Relaxed crystal structures

CuAuF5 (P-1), relaxed in PBE:
{"group": "P-1", "cell": {"a": 3.772, "b": 5.222, "c": 5.567, "alpha": 88.33, "beta": 84.21, "gamma": 73.81}, "sites": [["Cu", "1a", 0, 0, 0], ["Au", "1g", 0, 0.5, 0.5], ["F", "1d", 0.5, 0, 0], ["F", "2i", 0.1248, 0.6532, 0.1864], ["F", "2i", 0.1653, 0.767, 0.6652]]}

Na3CuF6 (P21/c), relaxed in PBE:
{"group": "P2_1/n", "cell": {"a": 5.544, "b": 5.786, "c": 8.009, "beta": 90.19}, "sites": [["Cu", "2a", 0, 0, 0], ["Na", "2d", 0, 0, 0.5], ["Na", "4e", 0.5184, 0.9412, 0.2441], ["F", "4e", 0.118, 0.0567, 0.2239], ["F", "4e", 0.7185, 0.1793, 0.0523], ["F", "4e", 0.169, 0.2746, 0.9268]]}

Cs4Cu3F8 (Immm), relaxed in PBE:
{"group": "Immm", "cell": {"a": 8.685, "b": 8.651, "c": 9.617}, "sites": [["Cu", "2a", 0, 0, 0], ["Cu", "2b", 0.5, 0, 0], ["Cu", "2c", 0, 0, 0.5], ["Cs", "8k", 0.25, 0.25, 0.25], ["F", "4e", 0.2257, 0, 0], ["F", "4g", 0, 0.2212, 0], ["F", "4i", 0, 0, 0.3142], ["F", "4j", 0.5, 0, 0.1926]]}

Cs6Cu2F9 (Cm), relaxed in PBE:
{"group": "Im", "cell": {"a": 8.677, "b": 8.579, "c": 11.879, "beta": 90.07}, "sites": [["Cu", "2a", 0, 0, 0.012], ["Cu", "2a", -0.0125, 0, 0.5581], ["Cs", "2a", 0.5384, 0, 0.0112], ["Cs", "2a", 0.4699, 0, 0.5133], ["Cs", "4b", 0.2479, 0.2404, 0.2402], ["Cs", "4b", 0.7756, 0.2312, 0.2817], ["F", "4b", 0.157, 0.1574, 1.0064], ["F", "4b", 0.8419, 0.1585, 1.0004], ["F", "2a", 0.0229, 0, 0.2436], ["F", "2a", 0.1592, 0, 0.6414], ["F", "2a", 0.8099, 0, 0.4822], ["F", "2a", 0.5025, 0, 0.2551], ["F", "2a", 0.5233, 0, 0.7681]]}

Rb6Cu2F9 (Cm), relaxed in PBE:
{"group": "Im", "cell": {"a": 8.088, "b": 8.222, "c": 11.289, "beta": 89.3}, "sites": [["Cu", "2a", 0, 0, 0.014], ["Cu", "2a", 0.9809, 0, 0.55], ["Rb", "2a", 0.5111, 0, 0.0067], ["Rb", "2a", 0.4729, 0, 0.5136], ["Rb", "4b", 0.2446, 0.2395, 0.2474], ["Rb", "4b", 0.7689, 0.2289, 0.2716], ["F", "4b", 0.1707, 0.1643, 0.0046], ["F", "4b", 0.8296, 0.1667, -0.0028], ["F", "2a", 0.0165, 0, 0.2259], ["F", "2a", 0.149, 0, 0.651], ["F", "2a", 0.8063, 0, 0.4562], ["F", "2a", 0.4938, 0, 0.253], ["F", "2a", 0.5233, 0, 0.7634]]}
